Relaxed surfaces of Ga3AlAs4 (P3m1)

Miller indices refer to the conventional cell with roughly a = 4.0 Å, c = 13.1 Å. A slab's termination, or an adsorbate's site, needn't be the most stable one. Unless it was free, the lattice is the bulk crystal's, which may come from another functional.

A (10-10) slab (3 Al, 12 As and 9 Ga atoms), relaxed in r2SCAN+rVV10 with the first 8 atoms held:
24
Lattice="3.9846 0 0 0 13.1289 0 0 0 21.9918" pbc="T T F"
As 0 2.453 10.421
Ga 0 6.57 10.421
As 0 9.021 10.421
Ga 0 13.128 10.421
Al 1.992 3.273 11.571
As 1.992 5.734 11.571
Ga 1.992 9.846 11.571
As 1.992 12.299 11.571
As 1.992 2.591 6.747
As 1.992 9.161 6.748
Ga 1.992 0.37 7.475
Ga 1.992 6.931 7.476
Al 0 3.182 8.046
As 0 5.7 8.088
Ga 0 9.751 8.059
As 0 12.266 8.091
As 1.992 2.423 13.913
Ga 1.992 6.465 13.939
As 1.992 8.983 13.899
Ga 1.992 13.026 13.932
Al 0 3.66 14.506
Ga 0 10.209 14.512
As 0 12.442 15.243
As 0 5.892 15.257

A (11-20) slab (6 Al, 24 As and 18 Ga atoms), relaxed in r2SCAN+rVV10:
48
Lattice="6.9016 0 0 0 13.1289 0 0 0 23.9016" pbc="T T F"
As 2.187 2.458 6.746
As 4.721 5.752 6.765
As 2.187 9.028 6.766
As 4.712 12.307 6.77
Ga 2.652 0.212 7.427
Al 4.231 3.496 7.435
Ga 2.662 6.776 7.431
Ga 4.245 10.053 7.435
Al 1.188 3.205 8.858
Ga 5.714 6.502 8.882
Ga 1.194 9.782 8.879
Ga 5.706 13.061 8.882
As 5.767 2.402 8.96
As 1.133 5.68 8.962
As 5.775 8.969 8.969
As 1.128 12.251 8.966
As 2.299 2.408 10.914
As 4.605 5.684 10.929
As 2.3 8.971 10.926
As 4.601 12.251 10.931
Al 4.615 3.216 10.984
Ga 2.293 6.511 10.98
Ga 4.611 9.79 10.983
Ga 2.291 13.076 10.979
Al 1.165 3.216 12.917
Ga 5.744 6.511 12.922
Ga 1.161 9.79 12.919
Ga 5.742 13.076 12.922
As 5.75 2.408 12.987
As 1.154 5.684 12.973
As 5.751 8.971 12.976
As 1.151 12.251 12.971
As 2.316 2.402 14.941
As 4.584 5.68 14.939
As 2.324 8.969 14.933
As 4.578 12.251 14.936
Al 4.639 3.205 15.044
Ga 2.264 6.502 15.019
Ga 4.645 9.782 15.023
Ga 2.255 13.061 15.019
Ga 6.103 0.212 16.474
Al 0.78 3.496 16.466
Ga 6.113 6.776 16.471
Ga 0.794 10.053 16.466
As 1.27 5.752 17.136
As 5.638 9.028 17.136
As 1.261 12.307 17.131
As 5.638 2.458 17.156

A (01-16) slab (12 Al, 48 As and 36 Ga atoms), relaxed in r2SCAN+rVV10 with the first 32 atoms held:
96
Lattice="7.9692 0 0 0 24.5164 0 0 0 23.7122" pbc="T T F"
As 1.992 2.099 10.666
As 5.977 2.099 10.666
As 0 14.358 10.666
As 3.985 14.358 10.666
Ga 1.992 10.13 10.89
Ga 5.977 10.13 10.89
Al 0 22.383 10.897
Al 3.985 22.383 10.897
As 0 8.717 10.97
As 3.985 8.717 10.97
As 1.992 20.973 10.974
As 5.977 20.973 10.974
Ga 1.992 4.489 11.193
Ga 5.977 4.489 11.193
Ga 0 16.744 11.198
Ga 3.985 16.744 11.198
As 0 5.014 12.514
As 3.985 5.014 12.514
As 1.992 17.272 12.514
As 5.977 17.272 12.514
Al 1.992 0.781 12.745
Al 5.977 0.781 12.745
Ga 0 13.044 12.738
Ga 3.985 13.044 12.738
As 1.992 11.631 12.818
As 5.977 11.631 12.818
As 0 23.887 12.822
As 3.985 23.887 12.822
Ga 0 7.404 13.041
Ga 3.985 7.404 13.041
Ga 1.992 19.659 13.046
Ga 5.977 19.659 13.046
As 0.73 8.412 6.811
As 3.255 8.411 6.812
As 1.264 20.664 6.829
As 6.706 20.664 6.828
As 4.003 2.739 7.031
As 7.951 2.757 7.028
As 2.011 14.99 7.025
As 5.957 14.967 7.035
Ga 1.997 3.923 7.666
Ga 5.972 3.995 7.674
Al 7.965 16.109 7.707
Al 3.989 16.189 7.712
Ga 0.125 10.44 7.918
Ga 3.861 10.441 7.917
Ga 1.871 22.679 7.945
Ga 6.099 22.68 7.945
As 5.978 11.374 8.718
As 3.985 23.637 8.722
As 1.993 11.593 8.885
As 0 23.85 8.893
Ga 0.085 7.288 8.96
Ga 3.899 7.289 8.963
Al 1.903 19.521 8.979
Al 6.066 19.523 8.979
As 5.976 5.952 9.078
As 3.986 18.189 9.066
As 1.992 5.799 9.171
As 7.968 18.027 9.159
Ga 3.985 1.65 9.252
Ga 0 1.767 9.286
Ga 5.976 13.889 9.252
Ga 1.994 14.018 9.285
As 1.992 7.946 14.328
As 5.977 8.003 14.329
As 3.984 20.199 14.33
As 0.001 20.258 14.332
Ga 1.998 16.003 14.63
As 1.989 2.33 14.651
As 5.983 2.321 14.656
Al 3.991 3.759 14.655
Al 7.966 3.75 14.707
As 3.993 14.572 14.658
As 7.965 14.58 14.652
Ga 5.975 16.014 14.683
Ga 1.992 10.315 15.012
Ga 5.974 10.439 15.011
Ga 3.983 22.564 15.037
Ga 7.967 22.709 15.016
Al 1.997 6.188 16
Al 5.974 6.222 15.968
Ga 3.979 18.441 16.004
Ga 0.006 18.475 15.963
Ga 2.748 0.592 16.176
Ga 5.219 0.585 16.183
Ga 0.753 12.837 16.165
Ga 3.228 12.831 16.171
As 4.008 10.617 16.435
As 7.943 10.624 16.431
As 1.963 22.894 16.443
As 6.003 22.886 16.445
As 3.997 5.08 16.738
As 1.98 17.311 16.735
As 7.959 5.097 16.754
As 5.99 17.334 16.758

A (11-21) slab (12 Al, 48 As and 36 Ga atoms), relaxed in r2SCAN+rVV10 with the first 36 atoms held:
96
Lattice="13.7202 0 0 -3.4716 13.3594 0 0 0 25.7586" pbc="T T F"
As 7.475 3.131 10.786
As 5.74 9.811 10.786
Ga 8.843 1.11 10.91
Ga 7.107 7.789 10.91
As 11.191 1.72 11.278
As 9.455 8.399 11.278
Ga 11.405 4.152 11.402
Ga 9.669 10.832 11.402
As 0.033 4.762 11.77
As -1.703 11.442 11.77
Al 1.396 2.74 11.893
Al -0.34 9.419 11.893
As 3.751 3.352 12.262
As 2.016 10.031 12.262
Ga 3.972 5.786 12.388
Ga 2.236 12.466 12.388
As 6.318 6.396 12.756
As 4.582 13.075 12.756
Ga 7.686 4.374 12.879
Ga 5.95 11.054 12.879
As 10.033 4.984 13.247
As 8.298 11.664 13.247
Ga 11.983 0.737 13.372
Ga 10.247 7.417 13.372
As 0.611 1.347 13.74
As -1.125 8.027 13.74
Al 0.239 6.004 13.863
Al -1.497 12.684 13.863
As 2.594 6.616 14.232
As 0.858 13.296 14.232
Ga 4.551 2.371 14.357
Ga 2.815 9.051 14.357
As 6.897 2.981 14.725
As 5.161 9.66 14.725
Ga 8.265 0.959 14.849
Ga 6.529 7.639 14.849
As 11.654 1.915 7.206
As 9.779 8.407 7.219
As 0.713 5.098 7.634
As -1.071 11.73 7.636
Ga 9.343 2.448 7.837
Ga 10.617 10.454 7.832
Ga 12.305 4.081 7.978
As 4.464 3.384 8.133
As 2.738 10.096 8.136
Al 2.09 3.315 8.438
Al 0.342 9.977 8.449
As 6.993 6.62 8.676
As 5.138 13.353 8.689
Ga 2.951 12.328 8.936
Ga 8.301 4.537 8.951
Ga 4.872 5.602 8.959
As 8.984 11.876 9.237
Ga 12.499 0.986 9.335
As 10.651 5.237 9.348
Ga 10.764 7.712 9.265
Ga 6.623 11.539 9.336
As 1.167 1.51 9.771
As -0.55 8.177 9.795
Al -0.976 12.789 9.834
Al 0.818 6.133 9.854
As 4.838 0.123 10.317
Ga 5.12 2.567 10.347
As 3.178 6.776 10.278
Ga 3.37 9.231 10.353
As 10.603 1.593 15.246
As 8.871 8.267 15.245
Ga 10.724 4.069 15.421
Ga 9.066 10.721 15.412
As -0.593 4.587 15.708
As -2.243 11.244 15.713
Al 0.742 2.534 15.894
Al -0.922 9.17 15.923
As 3.111 3.243 16.153
As 1.471 9.826 16.287
Ga 1.635 12.29 16.35
Ga 3.321 5.673 16.38
As 4.119 12.629 16.634
As 5.622 6.487 16.794
Ga 11.795 0.263 16.889
Ga 7.183 4.374 16.858
Ga 10.043 6.99 16.927
Ga 5.751 10.496 16.917
Al -0.17 6.255 17.402
Al -1.848 12.945 17.38
As 9.523 4.721 17.464
As 7.95 11.349 17.513
Ga 2.781 8.391 17.793
As 0.017 1.288 17.875
Ga 4.229 2.002 17.856
As -1.734 7.987 17.91
Ga 7.101 1.052 18.05
As 5.179 8.479 18.343
As 0.373 13.053 18.348
As 2.009 6.218 18.392
As 6.22 3.045 18.81
